Relaxed structures from a DFT study of these cases:
- Os (P63/mmc)
- pseudomorphic Os on Ir(100)

They can include metastable forms and reference structures, such as a clean host or a free molecule. Learned potentials proposed many of the starting structures, and made any amorphous part.

Whole layers (Ir9Os), relaxed in r2SCAN+rVV10 with the first 2 atoms held:
10
Lattice="2.7111 0 0 0 2.7111 0 0 0 37.3" pbc="T T F"
Ir 0 0 2
Ir 1.355 1.355 3.917
Ir 0 0 5.827
Ir 1.355 1.355 7.756
Ir 0 0 9.667
Ir 1.355 1.355 11.583
Ir 0 0 13.502
Ir 1.355 1.355 15.395
Ir 0 0 17.397
Os 1.355 1.355 19.177

Whole layers (Ir9Os), relaxed in PBEsol with the first 2 atoms held:
10
Lattice="2.7085 0 0 0 2.7085 0 0 0 37.2649" pbc="T T F"
Ir 0 0 1.998
Ir 1.354 1.354 3.913
Ir 0 0 5.82
Ir 1.354 1.354 7.747
Ir 0 0 9.658
Ir 1.354 1.354 11.572
Ir 0 0 13.489
Ir 1.354 1.354 15.383
Ir 0 0 17.378
Os 1.354 1.354 19.156

Whole layers (Ir9Os), relaxed in rev-vdW-DF2 with the first 2 atoms held:
10
Lattice="2.7288 0 0 0 2.7288 0 0 0 37.5443" pbc="T T F"
Ir 0 0 2.013
Ir 1.364 1.364 3.943
Ir 0 0 5.864
Ir 1.364 1.364 7.805
Ir 0 0 9.731
Ir 1.364 1.364 11.659
Ir 0 0 13.591
Ir 1.364 1.364 15.498
Ir 0 0 17.509
Os 1.364 1.364 19.3

Whole layers (Ir9Os), relaxed in RPBE with the first 2 atoms held:
10
Lattice="2.7481 0 0 0 2.7481 0 0 0 37.8099" pbc="T T F"
Ir 0 0 2.027
Ir 1.374 1.374 3.97
Ir 0 0 5.905
Ir 1.374 1.374 7.861
Ir 0 0 9.8
Ir 1.374 1.374 11.742
Ir 0 0 13.688
Ir 1.374 1.374 15.607
Ir 0 0 17.639
Os 1.374 1.374 19.434

Whole layers (Ir9Os2), relaxed in r2SCAN+rVV10 with the first 2 atoms held:
11
Lattice="2.7111 0 0 0 2.7111 0 0 0 37.3" pbc="T T F"
Ir 0 0 2
Ir 1.355 1.355 3.917
Ir 2.709 2.709 5.828
Ir 1.351 1.351 7.757
Ir 2.705 2.705 9.666
Ir 1.348 1.348 11.58
Ir 2.702 2.702 13.502
Ir 1.346 1.346 15.41
Ir 2.701 2.701 17.333
Os 1.345 1.345 19.298
Os 2.701 2.701 21.047

Whole layers (Ir9Os2), relaxed in PBEsol with the first 2 atoms held:
11
Lattice="2.7085 0 0 0 2.7085 0 0 0 37.2649" pbc="T T F"
Ir 0 0 1.998
Ir 1.354 1.354 3.913
Ir 2.708 2.708 5.822
Ir 1.353 1.353 7.749
Ir 2.707 2.707 9.658
Ir 1.353 1.353 11.571
Ir 2.706 2.706 13.49
Ir 1.352 1.352 15.397
Ir 2.706 2.706 17.319
Os 1.352 1.352 19.277
Os 2.706 2.706 21.029

Whole layers (Ir9Os2), relaxed in rev-vdW-DF2 with the first 2 atoms held:
11
Lattice="2.7288 0 0 0 2.7288 0 0 0 37.5443" pbc="T T F"
Ir 0 0 2.013
Ir 1.364 1.364 3.943
Ir 0 0 5.866
Ir 1.364 1.364 7.807
Ir 2.729 2.729 9.731
Ir 1.364 1.364 11.658
Ir 2.728 2.728 13.592
Ir 1.364 1.364 15.513
Ir 2.729 2.729 17.45
Os 1.364 1.364 19.423
Os 0 0 21.182

Whole layers (Ir9Os2), relaxed in RPBE with the first 2 atoms held:
11
Lattice="2.7481 0 0 0 2.7481 0 0 0 37.8099" pbc="T T F"
Ir 0 0 2.027
Ir 1.374 1.374 3.97
Ir 2.747 2.747 5.906
Ir 1.371 1.371 7.862
Ir 2.745 2.745 9.798
Ir 1.369 1.369 11.739
Ir 2.743 2.743 13.686
Ir 1.368 1.368 15.62
Ir 2.742 2.742 17.57
Os 1.367 1.367 19.56
Os 2.741 2.741 21.321

Whole layers (Ir9Os3), relaxed in r2SCAN+rVV10 with the first 2 atoms held:
12
Lattice="2.7111 0 0 0 2.7111 0 0 0 37.3" pbc="T T F"
Ir 0 0 2
Ir 1.355 1.355 3.917
Ir 2.711 2.711 5.829
Ir 1.355 1.355 7.759
Ir 2.71 2.71 9.672
Ir 1.354 1.354 11.588
Ir 2.709 2.709 13.51
Ir 1.353 1.353 15.41
Ir 2.708 2.708 17.38
Os 1.352 1.352 19.24
Os 2.707 2.707 21.217
Os 1.352 1.352 22.989

Whole layers (Ir9Os3), relaxed in PBEsol with the first 2 atoms held:
12
Lattice="2.7085 0 0 0 2.7085 0 0 0 37.2649" pbc="T T F"
Ir 0 0 1.998
Ir 1.354 1.354 3.913
Ir 2.707 2.707 5.821
Ir 1.351 1.351 7.748
Ir 2.704 2.704 9.659
Ir 1.349 1.349 11.572
Ir 2.702 2.702 13.491
Ir 1.347 1.347 15.389
Ir 2.701 2.701 17.354
Os 1.347 1.347 19.215
Os 2.701 2.701 21.184
Os 1.346 1.346 22.958

Whole layers (Ir9Os3), relaxed in rev-vdW-DF2 with the first 2 atoms held:
12
Lattice="2.7288 0 0 0 2.7288 0 0 0 37.5443" pbc="T T F"
Ir 0 0 2.013
Ir 1.364 1.364 3.943
Ir 0.001 0.001 5.865
Ir 1.366 1.366 7.807
Ir 0.003 0.003 9.733
Ir 1.368 1.368 11.66
Ir 0.004 0.004 13.594
Ir 1.369 1.369 15.506
Ir 0.006 0.006 17.487
Os 1.371 1.371 19.36
Os 0.007 0.007 21.34
Os 1.372 1.372 23.125

Whole layers (Ir9Os3), relaxed in RPBE with the first 2 atoms held:
12
Lattice="2.7481 0 0 0 2.7481 0 0 0 37.8099" pbc="T T F"
Ir 0 0 2.027
Ir 1.374 1.374 3.97
Ir 0 0 5.904
Ir 1.374 1.374 7.861
Ir 0 0 9.799
Ir 1.374 1.374 11.739
Ir 0 0 13.687
Ir 1.374 1.374 15.611
Ir 0.001 0.001 17.61
Os 1.375 1.375 19.489
Os 0.001 0.001 21.489
Os 1.375 1.375 23.273

Whole layers (Ir9Os), relaxed in r2SCAN+rVV10 with the first 2 atoms held:
10
Lattice="2.7111 0 0 0 2.7111 0 0 0 37.3" pbc="T T F"
Ir 0 0 2
Ir 1.355 1.355 3.917
Ir 0 0 5.828
Ir 1.355 1.355 7.756
Ir 0 0 9.671
Ir 1.355 1.355 11.588
Ir 0 0 13.487
Ir 1.355 1.355 15.448
Os 0 0 17.355
Ir 1.355 1.355 19.13

Whole layers (Ir9Os), relaxed in PBEsol with the first 2 atoms held:
10
Lattice="2.7085 0 0 0 2.7085 0 0 0 37.2649" pbc="T T F"
Ir 0 0 1.998
Ir 1.354 1.354 3.913
Ir 0 0 5.821
Ir 1.354 1.354 7.747
Ir 0 0 9.66
Ir 1.354 1.354 11.574
Ir 0 0 13.473
Ir 1.354 1.354 15.43
Os 0 0 17.335
Ir 1.354 1.354 19.108

Whole layers (Ir9Os), relaxed in rev-vdW-DF2 with the first 2 atoms held:
10
Lattice="2.7288 0 0 0 2.7288 0 0 0 37.5443" pbc="T T F"
Ir 0 0 2.013
Ir 1.364 1.364 3.943
Ir 0 0 5.864
Ir 1.364 1.364 7.805
Ir 0 0 9.732
Ir 1.364 1.364 11.66
Ir 0 0 13.573
Ir 1.364 1.364 15.546
Os 0 0 17.462
Ir 1.364 1.364 19.249

Whole layers (Ir9Os), relaxed in RPBE with the first 2 atoms held:
10
Lattice="2.7481 0 0 0 2.7481 0 0 0 37.8099" pbc="T T F"
Ir 0 0 2.027
Ir 1.374 1.374 3.97
Ir 0 0 5.905
Ir 1.374 1.374 7.859
Ir 0 0 9.8
Ir 1.374 1.374 11.742
Ir 0 0 13.667
Ir 1.374 1.374 15.657
Os 0 0 17.584
Ir 1.374 1.374 19.378
